Relaxed point defects in InGa3N4 (Cm)

Each is one defect in a periodic cell, named by the atoms that it adds and removes. Nearby atoms may have rearranged, and its site needn't be the most stable one. Unless it was free, the lattice is the bulk crystal's, which may come from another functional.

Ag in place of one In atom (AgGa27In8N36, charge -2), loosely relaxed in r2SCAN:
72
Lattice="0 -9.7984 0 9.4126 0 5.0259 -8.6812 -4.8992 5.0246" pbc="T T T"
Ag 0.085 -9.816 0.134
N -1.528 -6.53 1.467
N -1.529 -3.264 1.466
N -1.642 -9.795 1.557
Ga -1.368 -11.407 2.513
Ga 4.653 -9.796 2.523
Ga -1.369 -8.184 2.516
Ga 4.683 -6.526 2.527
Ga -1.357 -4.896 2.511
Ga 4.683 -3.268 2.527
Ga -4.609 -11.437 2.909
Ga 1.431 -9.799 2.888
Ga -4.61 -8.163 2.909
Ga 1.421 -6.541 2.902
Ga -4.621 -4.9 2.914
Ga 1.42 -3.258 2.902
N -5.621 -13.065 3.469
N 0.41 -11.431 3.475
N -5.62 -9.801 3.47
N 6.418 -9.8 3.466
N 0.41 -8.167 3.477
N -5.621 -6.536 3.469
N 6.441 -6.527 3.479
N 0.415 -4.9 3.463
N 6.44 -3.277 3.478
N -2.871 -11.443 3.745
N -2.872 -8.151 3.745
N 3.174 -6.53 3.718
N -2.862 -4.896 3.713
N 3.174 -3.262 3.718
N 3.18 -9.796 3.751
In -2.651 -9.795 5.013
In 3.381 -8.161 5.021
In -2.652 -6.521 5.016
In 3.388 -4.895 5.008
In -2.651 -3.272 5.019
In 3.381 -1.631 5.023
Ga -5.852 -13.078 5.482
Ga 0.18 -11.436 5.479
Ga -5.872 -9.8 5.473
Ga 6.232 -9.8 5.478
Ga 0.179 -8.161 5.479
Ga -5.852 -6.519 5.484
Ga 6.211 -6.536 5.479
Ga 0.181 -4.899 5.472
Ga 6.211 -3.266 5.479
N -6.805 -11.434 6.016
N -0.775 -9.799 6.027
N -6.802 -8.165 6.016
N 5.248 -8.156 6.017
N -0.779 -6.526 5.995
N 5.255 -4.901 6.022
N -0.778 -3.273 6.001
N 5.249 -1.646 6.019
N -6.616 -4.899 6.108
N -4.152 -13.047 6.494
N 1.86 -11.424 6.478
N -4.182 -9.797 6.482
N 1.86 -8.17 6.476
N -4.15 -6.546 6.493
N 1.867 -4.896 6.457
Ga 1.996 -13.079 7.57
Ga 2.007 -9.797 7.562
Ga 1.998 -6.513 7.566
Ga -1.212 -13.084 7.946
Ga -1.217 -6.517 7.939
Ga -1.201 -9.801 7.96
N 0.503 -13.039 8.685
N 0.499 -6.565 8.67
N 0.538 -9.797 8.794
In 0.725 -11.511 10.033
In 0.725 -8.08 10.033

Ag in place of one In atom (AgGa27In8N36, atomic moments summing to 1.6 μB), loosely relaxed in r2SCAN:
72
Lattice="0 -9.7984 0 9.4126 0 5.0259 -8.6812 -4.8992 5.0246" pbc="T T T"
N 1.935 -9.783 1.093
N -1.517 -9.792 1.489
N -1.52 -6.531 1.461
N -1.52 -3.261 1.459
Ga -1.336 -11.437 2.533
Ga 4.65 -9.796 2.527
Ga -1.338 -8.153 2.535
Ga 4.675 -6.531 2.526
Ga -1.348 -4.896 2.517
Ga 4.671 -3.262 2.525
Ga -4.605 -11.429 2.917
Ga -4.608 -8.168 2.915
Ga 1.427 -6.534 2.914
Ga -4.61 -4.899 2.91
Ga 1.426 -3.263 2.913
Ga 1.427 -9.793 2.954
N -5.621 -13.067 3.479
N 0.419 -11.434 3.491
N -5.619 -9.799 3.477
N 6.42 -9.804 3.463
N 0.417 -8.159 3.493
N -5.624 -6.53 3.479
N 6.448 -6.538 3.476
N 0.418 -4.898 3.469
N 6.441 -3.272 3.474
N -2.85 -11.418 3.723
N -2.854 -8.17 3.722
N 3.18 -6.537 3.725
N -2.855 -4.893 3.709
N 3.177 -3.254 3.726
N 3.182 -9.797 3.762
In 3.388 -11.432 5.038
In -2.649 -9.792 5.028
In 3.39 -8.158 5.035
In -2.664 -6.524 5.003
Ag -8.593 -4.932 5.031
In 3.391 -4.896 5.003
In -2.655 -3.264 5.006
Ga -5.862 -13.061 5.489
Ga 0.17 -11.438 5.488
Ga -5.869 -9.796 5.478
Ga 6.23 -9.799 5.457
Ga 0.169 -8.16 5.488
Ga -5.869 -6.521 5.49
Ga 6.212 -6.535 5.483
Ga 0.172 -4.902 5.467
Ga 6.211 -3.266 5.482
N -6.813 -11.429 6.02
N -0.773 -9.8 6.031
N -6.815 -8.159 6.017
N 5.271 -8.171 6.027
N -0.792 -6.528 6
N 5.258 -4.901 6.019
N -0.784 -3.273 6.01
N 5.27 -1.63 6.028
N -4.17 -13.059 6.48
N 1.85 -11.439 6.503
N -4.184 -9.796 6.485
N 1.852 -8.165 6.497
N -4.175 -6.53 6.483
N 1.863 -4.9 6.461
Ga 2.024 -6.512 7.543
Ga 2.029 -3.291 7.548
Ga 2.021 -9.799 7.564
Ga -1.254 -13.088 7.921
Ga -1.223 -9.802 7.947
Ga -1.261 -6.525 7.91
N 0.497 -13.095 8.712
N 0.483 -6.525 8.685
N 0.528 -9.803 8.776
In 0.727 -11.481 10.041
In 0.724 -8.119 10.034

Ag in place of one In atom (AgGa27In8N36, charge +2), loosely relaxed in r2SCAN:
72
Lattice="0 -9.7984 0 9.4126 0 5.0259 -8.6812 -4.8992 5.0246" pbc="T T T"
In 0.001 -6.553 0.027
N -1.5 -3.234 1.429
N -1.531 -6.379 1.47
Ga 4.546 -0.068 2.448
Ga -1.313 -8.002 2.486
Ga 4.668 -6.515 2.534
Ga 4.71 -3.285 2.522
Ga -1.325 -4.847 2.558
Ga -1.267 -1.916 2.731
Ga -4.548 -11.399 2.918
Ga 1.419 -9.805 2.921
Ga -4.598 -8.178 2.883
Ga 1.415 -6.526 2.909
Ga -4.557 -4.931 2.932
Ga 1.482 -3.296 2.905
N 0.403 -8.176 3.45
N 6.268 -0.112 3.371
N -5.528 -13.057 3.503
N 0.448 -11.469 3.536
N -5.584 -9.809 3.477
N -5.592 -6.554 3.458
N 6.43 -6.534 3.505
N 0.431 -4.881 3.504
N 6.467 -3.299 3.484
N -2.813 -8.202 3.636
N -2.796 -11.418 3.741
N 3.157 -6.522 3.712
N 3.213 -3.26 3.728
N 3.145 -9.821 3.765
N -2.821 -4.864 3.756
N 8.33 -8.488 4.635
Ag -8.144 -4.881 4.779
In -2.62 -9.762 5.029
In 3.352 -8.151 4.995
In -2.627 -6.558 4.975
In 3.415 -4.908 4.995
In 3.392 -1.641 5.032
In -2.628 -13.074 5.092
Ga 6.033 -9.771 5.306
Ga -5.811 -13.052 5.515
Ga -5.85 -9.805 5.473
Ga 0.176 -8.19 5.479
Ga -5.818 -6.592 5.459
Ga 6.191 -6.486 5.502
Ga 0.177 -4.924 5.502
Ga 6.217 -3.251 5.468
Ga 0.177 -11.464 5.571
N 7.811 -8.995 5.727
N -6.805 -11.444 6.014
N 5.295 -11.403 6.035
N -0.758 -9.826 6.042
N -6.816 -8.187 6.01
N 5.215 -8.128 5.996
N -0.769 -6.559 5.991
N 5.255 -4.859 6.043
N -6.583 -4.925 6.137
N -0.744 -13.1 6.164
N -4.147 -6.608 6.432
N -4.151 -13.047 6.514
N -4.164 -9.808 6.47
N 1.856 -8.209 6.48
N 1.879 -4.913 6.488
N 1.869 -11.491 6.569
Ga 2.306 -3.332 7.434
Ga 2.04 -6.573 7.534
Ga 2.057 -9.807 7.579
Ga -1.258 -6.548 7.902
Ga -1.488 -13.169 7.975
Ga -1.213 -9.822 7.956
N 0.496 -6.499 8.662
N 0.548 -9.849 8.765
In 0.743 -8.107 9.989

Ag in place of one In atom (AgGa27In8N36, charge +4), loosely relaxed in r2SCAN:
72
Lattice="0 -9.7984 0 9.4126 0 5.0259 -8.6812 -4.8992 5.0246" pbc="T T T"
In -0.002 -6.483 0.072
N 1.82 -3.261 0.975
N -1.545 -6.538 1.442
N -1.537 -3.25 1.435
N -1.652 -9.751 1.515
Ga -1.376 -11.41 2.481
Ga 4.557 -9.811 2.471
Ga -1.409 -8.147 2.533
Ga 4.631 -6.462 2.531
Ga -1.348 -4.871 2.504
Ga 4.661 -3.273 2.533
Ga -4.555 -11.349 2.859
Ga -4.607 -8.167 2.881
Ga 1.401 -6.519 2.944
Ga -4.559 -4.919 2.892
Ga 1.407 -3.266 2.912
Ga 1.264 -9.795 3.233
N -5.534 -13.022 3.441
N 0.362 -11.457 3.502
N -5.624 -9.783 3.464
N 0.359 -8.137 3.482
N -5.627 -6.516 3.452
N 6.417 -6.519 3.487
N 0.4 -4.886 3.476
N 6.414 -3.291 3.461
N 6.362 -0.036 3.468
N -2.85 -11.398 3.712
N 3.089 -9.774 3.688
N -2.897 -8.139 3.735
N 3.146 -6.528 3.712
N -2.836 -4.895 3.699
N 3.151 -3.254 3.708
Ag 8.774 -9.806 4.724
In -2.589 -3.252 4.932
In -2.646 -9.772 5.011
In 3.358 -8.143 5.009
In -2.635 -6.51 4.994
In 3.382 -4.895 4.982
In 3.363 -1.617 4.974
N -7.522 -14.119 5.196
Ga -5.608 -12.715 5.348
Ga -5.719 -6.8 5.351
Ga 0.137 -11.439 5.542
Ga -5.864 -9.757 5.452
Ga 6.107 -9.78 5.509
Ga 0.151 -8.146 5.52
Ga 6.174 -6.523 5.486
Ga 0.167 -4.9 5.487
Ga 6.191 -3.263 5.464
N -6.75 -14.6 5.941
N -6.802 -11.397 6.014
N -0.782 -9.796 6.03
N 5.214 -8.137 6.004
N -0.79 -6.516 5.994
N 5.236 -4.891 6.009
N 5.215 -1.633 5.985
N -0.772 -13.074 6.098
N -4.102 -13.031 6.474
N 1.838 -11.442 6.517
N -4.197 -9.777 6.461
N 1.846 -8.171 6.478
N -4.201 -6.533 6.455
N 1.852 -4.868 6.507
Ga 2.307 -3.259 7.364
Ga 2.021 -6.529 7.531
Ga 2.031 -9.78 7.558
Ga -1.646 -13.078 7.795
Ga -1.242 -9.802 7.931
Ga -1.29 -6.594 7.869
N 0.476 -6.59 8.613
N 0.517 -9.871 8.745
In 0.685 -8.122 10.002

Ag in place of one In atom (AgGa27In8N36, charge -1, atomic moments summing to 0.8 μB), loosely relaxed in r2SCAN:
72
Lattice="0 -9.7984 0 9.4126 0 5.0259 -8.6812 -4.8992 5.0246" pbc="T T T"
N 2 -9.789 1.073
N -1.591 -9.796 1.524
N -1.523 -6.536 1.466
N -1.522 -3.26 1.464
Ga -1.364 -11.406 2.522
Ga 4.646 -9.796 2.528
Ga -1.364 -8.187 2.524
Ga 4.681 -6.531 2.527
Ga -1.35 -4.897 2.513
Ga 4.678 -3.263 2.526
Ga -4.605 -11.435 2.917
Ga 1.426 -9.797 2.906
Ga -4.607 -8.164 2.915
Ga 1.422 -6.541 2.908
Ga -4.611 -4.9 2.911
Ga 1.421 -3.258 2.907
N -5.618 -13.067 3.474
N 0.411 -11.432 3.483
N -5.618 -9.8 3.476
N 6.414 -9.802 3.472
N 0.411 -8.165 3.483
N -5.62 -6.532 3.474
N 6.451 -6.535 3.48
N 0.419 -4.9 3.465
N 6.446 -3.272 3.478
N -2.864 -11.438 3.744
N -2.867 -8.155 3.742
N 3.177 -6.536 3.721
N -2.855 -4.896 3.711
N 3.175 -3.258 3.721
N 3.174 -9.798 3.757
In 3.381 -11.431 5.03
In -2.653 -9.794 5.018
In 3.381 -8.162 5.029
In -2.655 -6.522 5.013
Ag -8.607 -4.909 5.038
In 3.396 -4.896 5.001
In -2.65 -3.272 5.016
Ga -5.851 -13.078 5.488
Ga 0.173 -11.435 5.48
Ga -5.869 -9.797 5.479
Ga 6.233 -9.801 5.49
Ga 0.171 -8.162 5.481
Ga -5.857 -6.51 5.487
Ga 6.212 -6.539 5.485
Ga 0.18 -4.901 5.468
Ga 6.212 -3.264 5.484
N -6.807 -11.434 6.017
N -0.776 -9.8 6.031
N -6.808 -8.158 6.015
N 5.251 -8.16 6.024
N -0.782 -6.526 6.003
N 5.261 -4.902 6.019
N -0.777 -3.274 6.011
N 5.251 -1.643 6.026
N -4.155 -13.053 6.492
N 1.85 -11.431 6.495
N -4.182 -9.796 6.489
N 1.851 -8.166 6.492
N -4.159 -6.538 6.491
N 1.871 -4.897 6.455
Ga 2.023 -6.509 7.548
Ga 2.02 -9.797 7.563
Ga 2.029 -3.288 7.55
Ga -1.245 -13.094 7.933
Ga -1.25 -6.513 7.925
Ga -1.214 -9.802 7.954
N 0.509 -13.079 8.69
N 0.497 -6.527 8.675
N 0.534 -9.8 8.788
In 0.727 -11.495 10.042
In 0.725 -8.098 10.038

Ag in place of one In atom (AgGa27In8N36, charge +1, atomic moments summing to 0.8 μB), loosely relaxed in r2SCAN:
72
Lattice="0 -9.7984 0 9.4126 0 5.0259 -8.6812 -4.8992 5.0246" pbc="T T T"
N 1.898 -9.763 1.069
N -1.515 -9.797 1.481
N -1.519 -6.536 1.456
N -1.521 -3.262 1.457
Ga 4.65 -9.792 2.531
Ga -1.341 -8.15 2.541
Ga 4.677 -6.531 2.527
Ga -1.342 -4.899 2.518
Ga 4.665 -3.261 2.523
Ga -1.334 -1.648 2.539
Ga -4.6 -11.425 2.919
Ga -4.608 -8.172 2.916
Ga 1.425 -6.531 2.917
Ga -4.595 -4.897 2.908
Ga 1.425 -3.263 2.917
Ga 1.405 -9.786 2.958
N -5.609 -13.068 3.481
N 0.416 -11.434 3.494
N -5.618 -9.799 3.479
N 6.419 -9.804 3.47
N 0.41 -8.153 3.496
N -5.619 -6.524 3.477
N 6.459 -6.545 3.478
N 0.42 -4.897 3.472
N 6.443 -3.27 3.473
N -2.845 -11.418 3.723
N 3.165 -9.795 3.749
N -2.855 -8.17 3.722
N 3.18 -6.54 3.722
N -2.845 -4.892 3.713
N 3.176 -3.252 3.727
In 3.382 -11.431 5.033
In -2.652 -9.791 5.029
In 3.383 -8.157 5.033
In -2.664 -6.524 5.004
Ag -8.612 -4.939 5.004
In 3.399 -4.897 4.996
In -2.645 -3.265 5.01
Ga -5.85 -13.039 5.482
Ga 0.167 -11.436 5.49
Ga -5.865 -9.792 5.477
Ga 6.212 -9.8 5.464
Ga 0.161 -8.161 5.488
Ga -5.866 -6.528 5.474
Ga 6.211 -6.538 5.485
Ga 0.177 -4.902 5.467
Ga 6.209 -3.267 5.483
N -6.815 -11.424 6.02
N -0.774 -9.8 6.029
N -6.818 -8.153 6.017
N 5.263 -8.171 6.028
N -0.79 -6.526 6.011
N 5.262 -4.902 6.017
N -0.773 -3.274 6.028
N 5.264 -1.632 6.028
N -4.17 -13.06 6.479
N 1.846 -11.442 6.513
N -4.183 -9.794 6.489
N 1.844 -8.164 6.505
N -4.186 -6.52 6.482
N 1.87 -4.901 6.459
Ga 2.047 -6.51 7.528
Ga 2.063 -3.296 7.537
Ga 2.03 -9.799 7.565
Ga -1.258 -13.097 7.929
Ga -1.23 -9.805 7.938
Ga -1.281 -6.525 7.906
N 0.528 -13.134 8.733
N 0.487 -6.509 8.691
N 0.525 -9.803 8.77
In 0.729 -11.469 10.046
In 0.722 -8.14 10.044

Ag in place of one In atom (AgGa27In8N36, charge +3, atomic moments summing to 0.8 μB), loosely relaxed in r2SCAN:
72
Lattice="0 -9.7984 0 9.4126 0 5.0259 -8.6812 -4.8992 5.0246" pbc="T T T"
In 0.017 -6.514 0.063
N -1.501 -3.239 1.428
N -1.535 -6.383 1.478
Ga -1.32 -7.973 2.541
Ga 4.666 -6.515 2.531
Ga 4.712 -3.284 2.522
Ga 4.583 -0.063 2.452
Ga -1.327 -4.844 2.568
Ga -1.263 -1.919 2.727
Ga -4.545 -11.395 2.914
Ga 1.404 -9.809 2.893
Ga -4.593 -8.179 2.888
Ga 1.426 -6.521 2.917
Ga -4.546 -4.931 2.931
Ga 1.488 -3.302 2.906
N 0.407 -8.174 3.447
N 6.312 -0.1 3.385
N -5.522 -13.056 3.496
N -5.577 -9.808 3.477
N -5.584 -6.552 3.454
N 6.439 -6.535 3.508
N 0.433 -4.883 3.506
N 6.476 -3.295 3.485
N 0.453 -1.671 3.524
N -2.793 -11.409 3.73
N 3.144 -9.819 3.717
N -2.818 -8.188 3.662
N 3.165 -6.524 3.717
N 3.217 -3.27 3.726
N -2.816 -4.866 3.766
N 8.321 -8.5 4.736
In -2.613 -9.763 5.031
In 3.352 -8.165 4.979
In -2.622 -6.548 5.002
In 3.421 -4.909 4.996
In 3.385 -1.637 5.002
In -2.626 -13.061 5.081
Ga 6.004 -9.785 5.311
Ga -5.817 -6.598 5.449
Ga -5.804 -13.047 5.502
Ga -5.831 -9.804 5.473
Ga 0.183 -8.196 5.483
Ga 6.189 -6.485 5.503
Ga 0.186 -4.922 5.503
Ga 6.216 -3.256 5.468
Ga 0.186 -11.455 5.561
N 7.793 -9.008 5.783
N -6.789 -11.444 6.022
N 5.283 -11.411 6.026
N -0.752 -9.825 6.041
N -6.803 -8.191 6.012
N 5.22 -8.135 5.996
N -0.751 -6.56 6.012
N 5.259 -4.862 6.043
N -6.658 -4.925 6.059
N -0.737 -13.093 6.156
N -4.156 -6.593 6.44
N -4.151 -13.055 6.511
N 1.88 -11.481 6.549
N -4.152 -9.808 6.475
N 1.868 -8.219 6.472
N 1.882 -4.915 6.498
Ga 2.334 -3.313 7.398
Ga 2.077 -6.591 7.514
Ga 2.07 -9.812 7.575
Ga -1.496 -13.142 7.947
Ga -1.243 -6.557 7.917
Ga -1.209 -9.822 7.951
N 0.542 -6.544 8.676
N 0.554 -9.861 8.757
Ag 1.257 -4.826 9.632
In 0.755 -8.144 10.011
